Relaxed structures from a DFT study of these cases:
- H2 adsorbed on amorphous SiO2 with 4.1 OH per nm², carrying the product of O-H* + MoO2Br2 → O-MoO2Br* + HBr
- the reaction MoO2Br* + H2 → MoHOBr(OH)* on amorphous SiO2 with 4.1 OH per nm², carrying the product of O-H* + MoO2Br2 → O-MoO2Br* + HBr
- the reaction MoO2Br* + H2 → MoHO2* + HBr on amorphous SiO2 with 4.1 OH per nm², carrying the product of O-H* + MoO2Br2 → O-MoO2Br* + HBr

They can include metastable forms and reference structures, such as a clean host or a free molecule. Learned potentials proposed many of the starting structures, and made any amorphous part.

A slab (BrH11MoO62Si29), relaxed in r2SCAN+rVV10 with the first 34 atoms held:
104
Lattice="12.0481 0 0 -0.1842 12.0409 0 0 0 27.5" pbc="T T F"
H 6.495 8.504 6
H 1.397 2.37 6.221
H 5.891 4.253 6.189
H 11.44 11.547 6.235
O 0.269 11.591 6.618
O 0.771 2.226 6.933
O 8.161 3.645 7.092
H 10.633 4.226 7.212
Si 6.606 3.958 7.436
Si 6.571 8.685 7.449
Si 0.771 0.764 7.654
O 7.192 10.182 7.743
H 2.94 4.14 7.884
Si 9.444 3.98 8.027
O 5.941 2.668 8.148
O 7.549 7.546 8.092
O 5.076 8.57 8.086
O 2.237 0.405 8.21
O 6.488 5.182 8.481
O 9.145 0.083 8.704
O 11.695 0.874 8.784
O 9.067 5.368 8.81
O 3.884 10.753 8.875
O 9.703 2.679 8.951
Si 7.654 6.183 8.968
Si 7.948 10.878 9
Si 3.326 0.06 9.347
Si 10.2 1.178 9.301
Si 4.285 9.267 9.312
O 8.806 9.659 9.647
O 2.968 8.441 9.835
O 6.863 11.426 10.101
O 5.329 9.28 10.562
O 2.308 11.819 10.685
Si 3.015 4.294 9.331
O 3.005 5.89 9.459
O 4.471 1.165 9.661
Si 5.366 2.515 9.67
O 4.389 3.75 9.987
O 1.812 3.584 10.158
O 7.318 6.418 10.535
Si 2.85 7.019 10.572
O 6.529 2.618 10.815
O 10.341 1.086 10.903
Si 9.203 9.47 11.213
O 1.409 6.782 11.284
O 10.692 9.983 11.501
O 11.735 3.262 11.551
O 4.137 7.026 11.571
Si 1.303 3.303 11.673
O 8.997 7.959 11.713
Si 7.107 11.485 11.702
O 9.046 3.173 11.769
Si 10.455 2.354 11.916
Si 4.956 8.401 11.91
Si 7.611 2.44 12.013
Si 7.647 7.088 11.962
Si 2.015 0.274 12.147
O 7.943 0.86 12.076
O 8.192 10.369 12.1
O 1.951 1.907 12.224
O 0.34 11.771 12.381
O 6.407 8.011 12.484
O 1.695 4.565 12.647
O 5.854 11.289 12.704
Si 1.184 6.114 12.751
O 3.956 9.249 12.846
Si 11.427 10.565 12.817
O 7.923 6.062 13.173
O 2.772 11.617 13.271
O 10.717 1.818 13.408
O 11.722 6.123 13.363
O 0.215 9.306 13.389
O 7.16 2.787 13.533
O 1.966 7.172 13.718
O 10.351 11.225 13.864
Si 3.371 10.268 13.961
Si 1.174 8.446 14.381
H 8.039 10.438 14.448
Si 5.955 11.267 14.352
Si 10.322 0.686 14.489
Si 8.214 6.51 14.719
O 9.711 7.155 14.746
O 7.169 10.298 14.842
O 6.239 0.734 14.884
O 8.79 1.01 14.898
Si 7.397 1.851 14.857
Si 11.203 6.588 14.851
O 2.285 9.494 14.89
O 4.588 10.665 14.932
H 7.109 8.465 15.127
O 7.15 7.52 15.345
O 0.162 7.734 15.439
O 5.509 5.057 15.461
O 8.241 5.155 15.642
O 11.29 0.74 15.78
O 11.112 5.311 15.866
H 9.106 4.953 16.027
O 7.271 2.748 16.185
H 11.918 4.966 16.257
H 11.078 1.333 16.501
Mo 6.205 4.216 16.741
O 4.904 3.46 17.489
Br 7.01 5.635 18.543

A slab (BrH13MoO62Si29), relaxed in r2SCAN+rVV10 with the first 34 atoms held:
106
Lattice="12.0481 0 0 -0.1842 12.0409 0 0 0 27.5" pbc="T T F"
H 6.495 8.504 6
H 1.397 2.37 6.221
H 5.891 4.253 6.189
H 11.44 11.547 6.235
O 0.269 11.591 6.618
O 0.771 2.226 6.933
O 8.161 3.645 7.092
H 10.633 4.226 7.212
Si 6.606 3.958 7.436
Si 6.571 8.685 7.449
Si 0.771 0.764 7.654
O 7.192 10.182 7.743
H 2.94 4.14 7.884
Si 9.444 3.98 8.027
O 5.941 2.668 8.148
O 7.549 7.546 8.092
O 5.076 8.57 8.086
O 2.237 0.405 8.21
O 6.488 5.182 8.481
O 9.145 0.083 8.704
O 11.695 0.874 8.784
O 9.067 5.368 8.81
O 3.884 10.753 8.875
O 9.703 2.679 8.951
Si 7.654 6.183 8.968
Si 7.948 10.878 9
Si 3.326 0.06 9.347
Si 10.2 1.178 9.301
Si 4.285 9.267 9.312
O 8.806 9.659 9.647
O 2.968 8.441 9.835
O 6.863 11.426 10.101
O 5.329 9.28 10.562
O 2.308 11.819 10.685
Si 3.012 4.294 9.33
O 3.005 5.89 9.457
O 4.47 1.165 9.66
Si 5.364 2.515 9.667
O 4.383 3.748 9.988
O 1.804 3.593 10.157
O 7.312 6.419 10.535
Si 2.848 7.019 10.569
O 6.532 2.624 10.802
O 10.337 1.085 10.904
Si 9.209 9.473 11.211
O 1.406 6.783 11.281
O 10.699 9.981 11.497
O 11.73 3.264 11.559
O 4.133 7.026 11.572
Si 1.298 3.306 11.672
O 9 7.956 11.708
Si 7.105 11.468 11.714
O 9.043 3.165 11.778
Si 10.454 2.346 11.925
Si 4.95 8.405 11.907
Si 7.602 2.438 12.007
Si 7.647 7.096 11.955
Si 2.013 0.28 12.143
O 7.915 0.858 12.092
O 8.199 10.363 12.088
O 1.952 1.913 12.219
O 0.345 11.77 12.375
O 6.394 7.994 12.493
O 1.699 4.569 12.647
Si 1.191 6.119 12.75
O 5.869 11.234 12.731
O 3.947 9.246 12.848
Si 11.416 10.577 12.819
O 7.934 6.056 13.162
O 2.78 11.633 13.264
O 10.722 1.813 13.414
O 11.733 6.121 13.373
O 0.2 9.309 13.392
O 7.126 2.817 13.514
O 1.97 7.182 13.716
O 10.358 11.249 13.859
Si 3.372 10.284 13.952
Si 1.174 8.462 14.374
Si 5.976 11.251 14.387
Si 10.29 0.691 14.498
Si 8.273 6.484 14.693
Si 7.359 1.869 14.829
O 9.737 7.167 14.757
O 6.215 0.746 14.856
O 8.778 1.098 14.916
Si 11.229 6.594 14.861
O 2.277 9.515 14.879
O 4.577 10.666 14.937
H 7.281 9.487 14.983
O 7.241 10.457 14.963
O 7.266 7.62 15.27
H 6.347 7.345 15.38
O 0.184 7.738 15.448
O 5.621 5.308 15.542
O 8.307 5.138 15.627
O 11.24 0.789 15.806
O 11.116 5.318 15.875
H 9.184 4.931 15.989
H 4.348 7.479 16.036
H 11.908 4.848 16.146
O 7.167 2.783 16.154
H 4.508 8.177 16.244
H 10.853 1.112 16.619
Mo 6.237 4.294 16.755
O 4.87 3.643 17.478
Br 7.199 5.539 18.599

A slab (BrH13MoO62Si29), relaxed in r2SCAN+rVV10 with the first 34 atoms held:
106
Lattice="12.0481 0 0 -0.1842 12.0409 0 0 0 27.5" pbc="T T F"
H 6.495 8.504 6
H 1.397 2.37 6.221
H 5.891 4.253 6.189
H 11.44 11.547 6.235
O 0.269 11.591 6.618
O 0.771 2.226 6.933
O 8.161 3.645 7.092
H 10.633 4.226 7.212
Si 6.606 3.958 7.436
Si 6.571 8.685 7.449
Si 0.771 0.764 7.654
O 7.192 10.182 7.743
H 2.94 4.14 7.884
Si 9.444 3.98 8.027
O 5.941 2.668 8.148
O 7.549 7.546 8.092
O 5.076 8.57 8.086
O 2.237 0.405 8.21
O 6.488 5.182 8.481
O 9.145 0.083 8.704
O 11.695 0.874 8.784
O 9.067 5.368 8.81
O 3.884 10.753 8.875
O 9.703 2.679 8.951
Si 7.654 6.183 8.968
Si 7.948 10.878 9
Si 3.326 0.06 9.347
Si 10.2 1.178 9.301
Si 4.285 9.267 9.312
O 8.806 9.659 9.647
O 2.968 8.441 9.835
O 6.863 11.426 10.101
O 5.329 9.28 10.562
O 2.308 11.819 10.685
Si 3.016 4.294 9.33
O 3.011 5.89 9.453
O 4.471 1.165 9.66
Si 5.366 2.515 9.669
O 4.388 3.749 9.988
O 1.812 3.588 10.158
O 7.322 6.418 10.537
Si 2.852 7.017 10.568
O 6.53 2.615 10.811
O 10.339 1.086 10.904
Si 9.203 9.472 11.214
O 1.409 6.778 11.275
O 11.734 3.261 11.549
O 10.689 9.991 11.505
O 4.137 7.024 11.569
Si 1.303 3.303 11.672
O 8.999 7.961 11.715
Si 7.104 11.485 11.701
O 9.044 3.173 11.768
Si 10.453 2.355 11.916
Si 4.956 8.399 11.909
Si 7.608 2.439 12.012
Si 7.649 7.088 11.964
Si 2.015 0.274 12.147
O 7.939 0.859 12.081
O 8.19 10.369 12.101
O 1.952 1.908 12.223
O 0.339 11.775 12.386
O 6.407 8.009 12.484
O 1.692 4.566 12.648
Si 1.181 6.117 12.744
O 5.85 11.283 12.698
O 3.954 9.246 12.845
Si 11.42 10.574 12.823
O 7.929 6.065 13.177
O 2.773 11.615 13.27
O 10.714 1.824 13.409
O 11.718 6.128 13.353
O 0.203 9.313 13.399
O 7.148 2.792 13.527
O 1.961 7.178 13.708
O 10.343 11.237 13.868
Si 3.37 10.264 13.959
Si 5.953 11.261 14.346
Si 1.168 8.447 14.381
H 8.032 10.42 14.405
Si 10.315 0.697 14.495
Si 8.214 6.506 14.727
Si 11.207 6.577 14.849
O 9.714 7.142 14.768
O 7.175 10.299 14.833
O 6.233 0.728 14.873
O 8.785 1.035 14.907
Si 7.381 1.856 14.852
O 2.283 9.492 14.888
O 4.588 10.658 14.93
H 7.114 8.467 15.129
O 7.153 7.522 15.348
O 5.494 5.074 15.389
O 0.163 7.726 15.438
O 8.219 5.151 15.649
O 11.278 0.755 15.789
O 11.129 5.288 15.848
H 9.076 4.918 16.031
H 11.943 4.858 16.122
O 7.222 2.753 16.178
H 11.058 1.363 16.497
Mo 6.135 4.224 16.69
H 9.54 2.763 17.412
O 4.801 3.471 17.381
H 10.141 3.115 17.676
Br 6.886 5.629 18.52

A slab (BrH11MoO62Si29), relaxed in r2SCAN+rVV10 with the first 34 atoms held:
104
Lattice="12.0481 0 0 -0.1842 12.0409 0 0 0 27.5" pbc="T T F"
H 6.495 8.504 6
H 1.397 2.37 6.221
H 5.891 4.253 6.189
H 11.44 11.547 6.236
O 0.269 11.59 6.618
O 0.771 2.226 6.933
O 8.161 3.645 7.092
H 10.634 4.226 7.212
Si 6.606 3.958 7.436
Si 6.571 8.685 7.449
Si 0.771 0.764 7.654
O 7.192 10.182 7.744
H 2.94 4.14 7.884
Si 9.444 3.98 8.027
O 5.941 2.668 8.148
O 7.549 7.546 8.092
O 5.076 8.57 8.086
O 2.237 0.405 8.21
O 6.488 5.182 8.481
O 9.145 0.083 8.704
O 11.695 0.874 8.784
O 9.067 5.368 8.81
O 3.884 10.753 8.875
O 9.703 2.679 8.951
Si 7.654 6.183 8.968
Si 7.948 10.878 9
Si 3.326 0.06 9.346
Si 10.2 1.178 9.301
Si 4.285 9.267 9.312
O 8.806 9.659 9.647
O 2.968 8.441 9.835
O 6.863 11.426 10.101
O 5.329 9.28 10.562
O 2.308 11.819 10.685
Si 3.014 4.294 9.331
O 3.004 5.89 9.46
O 4.472 1.165 9.661
Si 5.367 2.516 9.671
O 4.387 3.75 9.987
O 1.811 3.584 10.157
O 7.317 6.42 10.534
Si 2.85 7.019 10.573
O 6.527 2.621 10.819
O 10.341 1.086 10.903
Si 9.203 9.469 11.213
O 1.41 6.783 11.287
O 10.694 9.978 11.497
O 11.733 3.263 11.551
O 4.138 7.026 11.572
Si 1.302 3.302 11.673
O 8.996 7.959 11.713
Si 7.108 11.485 11.702
O 9.046 3.173 11.772
Si 10.455 2.353 11.916
Si 4.956 8.402 11.911
Si 7.611 2.44 12.017
Si 7.645 7.088 11.961
Si 2.015 0.274 12.146
O 7.944 0.86 12.073
O 8.195 10.37 12.1
O 1.95 1.907 12.223
O 0.341 11.768 12.378
O 6.406 8.012 12.486
O 1.695 4.564 12.647
O 5.857 11.288 12.707
Si 1.185 6.113 12.754
O 3.955 9.251 12.846
Si 11.432 10.558 12.812
O 7.918 6.057 13.168
O 2.772 11.618 13.272
O 10.721 1.813 13.407
O 11.722 6.124 13.363
O 0.224 9.3 13.379
O 7.163 2.784 13.54
O 1.968 7.167 13.724
O 10.358 11.213 13.863
Si 3.372 10.27 13.961
Si 1.178 8.445 14.38
Si 5.957 11.266 14.356
Si 10.33 0.675 14.484
H 8.039 10.431 14.462
Si 8.216 6.499 14.714
O 9.71 7.154 14.735
Si 11.203 6.593 14.849
O 7.165 10.288 14.846
O 6.244 0.731 14.891
O 8.795 0.991 14.884
Si 7.408 1.843 14.86
O 2.286 9.495 14.89
O 4.587 10.667 14.933
H 7.102 8.444 15.134
O 7.149 7.499 15.35
O 0.161 7.74 15.438
O 5.506 5.039 15.607
O 8.261 5.137 15.625
O 11.299 0.724 15.773
O 11.122 5.318 15.87
H 9.129 4.953 16.014
O 7.309 2.73 16.197
H 11.909 5.064 16.356
H 11.147 1.382 16.453
Mo 6.291 4.197 16.832
O 5.05 3.441 17.675
Br 7.224 5.61 18.581

A slab (BrH11MoO62Si29), relaxed in r2SCAN+rVV10 with the first 34 atoms held:
104
Lattice="12.0481 0 0 -0.1842 12.0409 0 0 0 27.5" pbc="T T F"
H 6.495 8.504 6
H 1.397 2.37 6.221
H 5.891 4.253 6.189
H 11.44 11.547 6.235
O 0.269 11.591 6.618
O 0.771 2.226 6.933
O 8.161 3.645 7.092
H 10.633 4.226 7.212
Si 6.606 3.958 7.436
Si 6.571 8.685 7.449
Si 0.771 0.764 7.654
O 7.192 10.182 7.743
H 2.94 4.14 7.884
Si 9.444 3.98 8.027
O 5.941 2.668 8.148
O 7.549 7.546 8.092
O 5.076 8.57 8.086
O 2.237 0.405 8.21
O 6.488 5.182 8.481
O 9.145 0.083 8.704
O 11.695 0.874 8.784
O 9.067 5.368 8.81
O 3.884 10.753 8.875
O 9.703 2.679 8.951
Si 7.654 6.183 8.968
Si 7.948 10.878 9
Si 3.326 0.06 9.347
Si 10.2 1.178 9.301
Si 4.285 9.267 9.312
O 8.806 9.659 9.647
O 2.968 8.441 9.835
O 6.863 11.426 10.101
O 5.329 9.28 10.562
O 2.308 11.819 10.685
Si 3.012 4.293 9.33
O 3.006 5.89 9.455
O 4.47 1.165 9.66
Si 5.363 2.515 9.666
O 4.383 3.748 9.988
O 1.805 3.592 10.156
O 7.312 6.418 10.534
Si 2.848 7.018 10.567
O 6.532 2.625 10.8
O 10.335 1.085 10.904
Si 9.209 9.474 11.212
O 1.404 6.781 11.276
O 10.699 9.982 11.502
O 11.73 3.262 11.556
O 4.132 7.025 11.571
Si 1.299 3.304 11.671
O 9 7.956 11.706
Si 7.105 11.469 11.715
O 9.043 3.166 11.778
Si 10.453 2.347 11.924
Si 4.95 8.403 11.906
Si 7.601 2.439 12.006
Si 7.648 7.095 11.954
Si 2.013 0.278 12.143
O 7.915 0.859 12.092
O 8.198 10.363 12.087
O 1.953 1.912 12.219
O 0.343 11.772 12.374
O 6.394 7.992 12.492
O 1.698 4.568 12.646
Si 1.189 6.118 12.745
O 5.868 11.237 12.73
O 3.948 9.244 12.847
Si 11.413 10.582 12.824
O 7.937 6.055 13.16
O 2.776 11.627 13.266
O 10.721 1.818 13.415
O 11.731 6.119 13.37
O 0.2 9.317 13.402
O 7.119 2.822 13.511
O 1.966 7.183 13.709
O 10.354 11.257 13.861
Si 3.373 10.28 13.954
Si 1.175 8.46 14.375
Si 5.975 11.253 14.386
Si 10.283 0.699 14.5
Si 8.278 6.48 14.692
Si 7.349 1.877 14.829
O 9.738 7.17 14.756
O 6.21 0.749 14.854
O 8.77 1.11 14.914
Si 11.23 6.591 14.859
O 2.286 9.503 14.884
O 4.579 10.662 14.936
H 7.271 9.491 14.989
O 7.243 10.461 14.96
O 7.257 7.604 15.273
H 6.356 7.281 15.403
O 0.186 7.733 15.447
O 8.317 5.129 15.619
O 5.625 5.369 15.695
O 11.23 0.804 15.809
O 11.113 5.313 15.87
H 9.199 4.922 15.97
H 11.9 4.827 16.127
O 7.151 2.79 16.153
H 10.832 1.092 16.63
Mo 6.293 4.306 16.838
O 4.961 3.666 17.631
Br 7.408 5.465 18.654

A slab (H12MoO62Si29), relaxed in r2SCAN+rVV10 with the first 34 atoms held:
104
Lattice="12.0481 0 0 -0.1842 12.0409 0 0 0 27.5" pbc="T T F"
H 6.495 8.504 6
H 1.397 2.37 6.221
H 5.891 4.253 6.189
H 11.44 11.547 6.236
O 0.269 11.59 6.618
O 0.771 2.226 6.933
O 8.161 3.645 7.092
H 10.634 4.226 7.212
Si 6.606 3.958 7.436
Si 6.571 8.685 7.449
Si 0.771 0.764 7.654
O 7.192 10.182 7.744
H 2.94 4.14 7.884
Si 9.444 3.98 8.027
O 5.941 2.668 8.148
O 7.549 7.546 8.092
O 5.076 8.57 8.086
O 2.237 0.405 8.21
O 6.488 5.182 8.481
O 9.145 0.083 8.704
O 11.695 0.874 8.784
O 9.067 5.368 8.81
O 3.884 10.753 8.875
O 9.703 2.679 8.951
Si 7.654 6.183 8.968
Si 7.948 10.878 9
Si 3.326 0.06 9.346
Si 10.2 1.178 9.301
Si 4.285 9.267 9.312
O 8.806 9.659 9.647
O 2.968 8.441 9.835
O 6.863 11.426 10.101
O 5.329 9.28 10.562
O 2.308 11.819 10.685
Si 3.016 4.293 9.331
O 3.007 5.89 9.458
O 4.472 1.165 9.661
Si 5.367 2.515 9.671
O 4.388 3.75 9.987
O 1.812 3.584 10.158
O 7.321 6.416 10.537
Si 2.851 7.018 10.571
O 6.53 2.619 10.815
O 10.344 1.086 10.903
Si 9.202 9.471 11.213
O 1.409 6.781 11.281
O 10.692 9.982 11.501
O 11.735 3.262 11.553
O 4.137 7.026 11.571
Si 1.304 3.302 11.673
O 8.998 7.96 11.713
Si 7.107 11.488 11.702
O 9.049 3.175 11.768
Si 10.456 2.353 11.916
Si 4.955 8.401 11.91
Si 7.613 2.439 12.012
Si 7.647 7.09 11.962
Si 2.015 0.273 12.146
O 7.95 0.861 12.068
O 8.19 10.369 12.1
O 1.951 1.906 12.223
O 0.341 11.768 12.381
O 6.407 8.012 12.483
O 1.695 4.564 12.646
Si 1.185 6.114 12.749
O 5.855 11.301 12.707
O 3.958 9.251 12.847
Si 11.429 10.562 12.816
O 7.924 6.073 13.183
O 2.772 11.616 13.271
O 10.716 1.816 13.409
O 11.721 6.124 13.358
O 0.215 9.302 13.389
O 7.165 2.785 13.532
O 1.967 7.17 13.716
O 10.355 11.221 13.865
Si 3.372 10.268 13.962
Si 1.176 8.443 14.382
Si 5.952 11.282 14.356
Si 10.32 0.682 14.487
H 8.041 10.466 14.469
Si 8.208 6.54 14.724
Si 11.204 6.584 14.848
O 9.714 7.156 14.752
O 7.166 10.311 14.845
O 6.233 0.746 14.893
O 8.784 0.992 14.885
Si 7.402 1.856 14.864
O 2.286 9.492 14.889
O 4.587 10.67 14.932
H 7.102 8.499 15.118
O 7.151 7.556 15.345
O 5.405 5.06 15.449
O 0.165 7.726 15.439
O 8.205 5.198 15.674
O 11.282 0.745 15.782
O 11.103 5.298 15.851
H 9.078 4.912 15.979
O 7.311 2.766 16.181
H 11.909 4.927 16.219
H 11.048 1.315 16.514
Mo 6.23 4.266 16.683
O 5.055 3.622 17.705
H 6.797 5.44 17.799

A slab (BrH13MoO62Si29), relaxed in r2SCAN+rVV10 with the first 34 atoms held:
106
Lattice="12.0481 0 0 -0.1842 12.0409 0 0 0 27.5" pbc="T T F"
H 6.495 8.504 6
H 1.397 2.37 6.221
H 5.891 4.253 6.189
H 11.44 11.547 6.235
O 0.269 11.591 6.618
O 0.771 2.226 6.933
O 8.161 3.645 7.092
H 10.633 4.226 7.212
Si 6.606 3.958 7.436
Si 6.571 8.685 7.449
Si 0.771 0.764 7.654
O 7.192 10.182 7.743
H 2.94 4.14 7.884
Si 9.444 3.98 8.027
O 5.941 2.668 8.148
O 7.549 7.546 8.092
O 5.076 8.57 8.086
O 2.237 0.405 8.21
O 6.488 5.182 8.481
O 9.145 0.083 8.704
O 11.695 0.874 8.784
O 9.067 5.368 8.81
O 3.884 10.753 8.875
O 9.703 2.679 8.951
Si 7.654 6.183 8.968
Si 7.948 10.878 9
Si 3.326 0.06 9.347
Si 10.2 1.178 9.301
Si 4.285 9.267 9.312
O 8.806 9.659 9.647
O 2.968 8.441 9.835
O 6.863 11.426 10.101
O 5.329 9.28 10.562
O 2.308 11.819 10.685
Si 3.018 4.292 9.33
O 3.008 5.889 9.455
O 4.471 1.165 9.661
Si 5.367 2.515 9.671
O 4.39 3.751 9.987
O 1.816 3.578 10.154
O 7.318 6.418 10.534
Si 2.851 7.018 10.569
O 6.527 2.62 10.818
O 10.345 1.09 10.903
Si 9.197 9.471 11.215
O 1.408 6.782 11.274
O 11.735 3.27 11.544
O 10.684 9.988 11.51
O 4.138 7.024 11.568
Si 1.305 3.301 11.668
O 8.996 7.959 11.712
Si 7.103 11.487 11.703
O 9.045 3.178 11.768
Si 10.455 2.363 11.909
Si 4.956 8.399 11.909
Si 7.612 2.438 12.015
Si 7.647 7.086 11.963
Si 2.01 0.27 12.146
O 7.949 0.86 12.063
O 8.185 10.367 12.103
O 1.945 1.904 12.223
O 0.334 11.768 12.378
O 6.406 8.009 12.484
O 1.702 4.563 12.639
Si 1.184 6.11 12.74
O 5.851 11.3 12.707
O 3.956 9.246 12.847
Si 11.427 10.562 12.824
O 7.925 6.059 13.17
O 11.719 6.117 13.341
O 2.76 11.607 13.273
O 10.725 1.83 13.401
O 0.214 9.301 13.39
O 7.167 2.773 13.539
O 1.964 7.163 13.711
O 10.366 11.221 13.891
Si 3.363 10.259 13.962
Si 1.168 8.429 14.38
H 8.02 10.427 14.437
Si 5.946 11.269 14.357
Si 10.332 0.702 14.478
Si 8.214 6.497 14.722
Si 11.193 6.561 14.835
O 9.707 7.155 14.752
O 7.154 10.288 14.841
O 6.233 0.732 14.9
O 8.782 0.955 14.859
Si 7.41 1.832 14.861
O 2.277 9.482 14.891
O 4.576 10.666 14.933
H 7.09 8.439 15.13
O 7.138 7.495 15.348
O 0.152 7.71 15.427
H 0.992 3.003 15.6
O 5.493 5.008 15.596
O 8.245 5.139 15.635
O 11.314 0.961 15.736
H 1.534 3.514 15.653
O 11.08 5.262 15.811
H 11.814 4.646 15.898
H 9.13 4.899 15.954
O 7.332 2.724 16.193
H 11.256 0.408 16.516
Mo 6.288 4.181 16.825
O 5.059 3.394 17.657
Br 7.157 5.624 18.578

A slab (BrH13MoO62Si29), relaxed in r2SCAN+rVV10 with the first 34 atoms held:
106
Lattice="12.0481 0 0 -0.1842 12.0409 0 0 0 27.5" pbc="T T F"
H 6.495 8.504 6
H 1.397 2.37 6.221
H 5.891 4.253 6.189
H 11.44 11.547 6.235
O 0.269 11.591 6.618
O 0.771 2.226 6.933
O 8.161 3.645 7.092
H 10.633 4.226 7.212
Si 6.606 3.958 7.436
Si 6.571 8.685 7.449
Si 0.771 0.764 7.654
O 7.192 10.182 7.743
H 2.94 4.14 7.884
Si 9.444 3.98 8.027
O 5.941 2.668 8.148
O 7.549 7.546 8.092
O 5.076 8.57 8.086
O 2.237 0.405 8.21
O 6.488 5.182 8.481
O 9.145 0.083 8.704
O 11.695 0.874 8.784
O 9.067 5.368 8.81
O 3.884 10.753 8.875
O 9.703 2.679 8.951
Si 7.654 6.183 8.968
Si 7.948 10.878 9
Si 3.326 0.06 9.347
Si 10.2 1.178 9.301
Si 4.285 9.267 9.312
O 8.806 9.659 9.647
O 2.968 8.441 9.835
O 6.863 11.426 10.101
O 5.329 9.28 10.562
O 2.308 11.819 10.685
Si 3.015 4.294 9.331
O 3.004 5.89 9.46
O 4.471 1.165 9.661
Si 5.366 2.516 9.671
O 4.388 3.751 9.987
O 1.812 3.583 10.156
O 7.316 6.419 10.534
Si 2.85 7.019 10.574
O 6.527 2.62 10.818
O 10.342 1.087 10.903
Si 9.203 9.469 11.213
O 1.411 6.782 11.289
O 11.733 3.267 11.55
O 10.694 9.978 11.499
O 4.138 7.026 11.571
Si 1.302 3.303 11.671
O 8.996 7.958 11.712
Si 7.108 11.486 11.702
O 9.046 3.175 11.771
Si 10.455 2.356 11.915
Si 4.956 8.402 11.911
Si 7.611 2.44 12.016
Si 7.645 7.088 11.961
Si 2.016 0.274 12.147
O 7.945 0.86 12.072
O 8.195 10.37 12.099
O 1.949 1.907 12.222
O 0.342 11.767 12.38
O 6.407 8.012 12.485
O 1.7 4.562 12.645
O 5.858 11.289 12.707
Si 1.188 6.111 12.755
O 3.956 9.251 12.847
Si 11.431 10.559 12.814
O 7.919 6.057 13.168
O 2.775 11.619 13.271
O 10.723 1.818 13.405
O 11.726 6.119 13.366
O 0.222 9.3 13.382
O 7.162 2.783 13.538
O 1.97 7.167 13.725
O 10.355 11.215 13.864
Si 3.374 10.271 13.961
Si 1.179 8.446 14.381
Si 5.96 11.265 14.356
Si 10.333 0.679 14.481
H 8.042 10.433 14.459
Si 8.22 6.5 14.713
O 9.714 7.154 14.731
H 3.184 2.796 14.803
O 7.169 10.288 14.845
O 6.248 0.73 14.893
O 8.799 0.998 14.884
Si 7.41 1.844 14.859
Si 11.207 6.592 14.851
O 2.288 9.495 14.89
O 4.589 10.666 14.934
H 7.112 8.449 15.135
O 7.156 7.503 15.35
O 0.164 7.739 15.44
H 3.321 2.597 15.507
O 5.522 5.049 15.574
O 8.267 5.139 15.625
O 11.308 0.722 15.767
O 11.127 5.32 15.875
H 9.133 4.961 16.022
O 7.305 2.734 16.194
H 11.216 1.431 16.405
H 11.903 5.098 16.394
Mo 6.284 4.207 16.812
O 5.028 3.455 17.639
Br 7.2 5.618 18.57
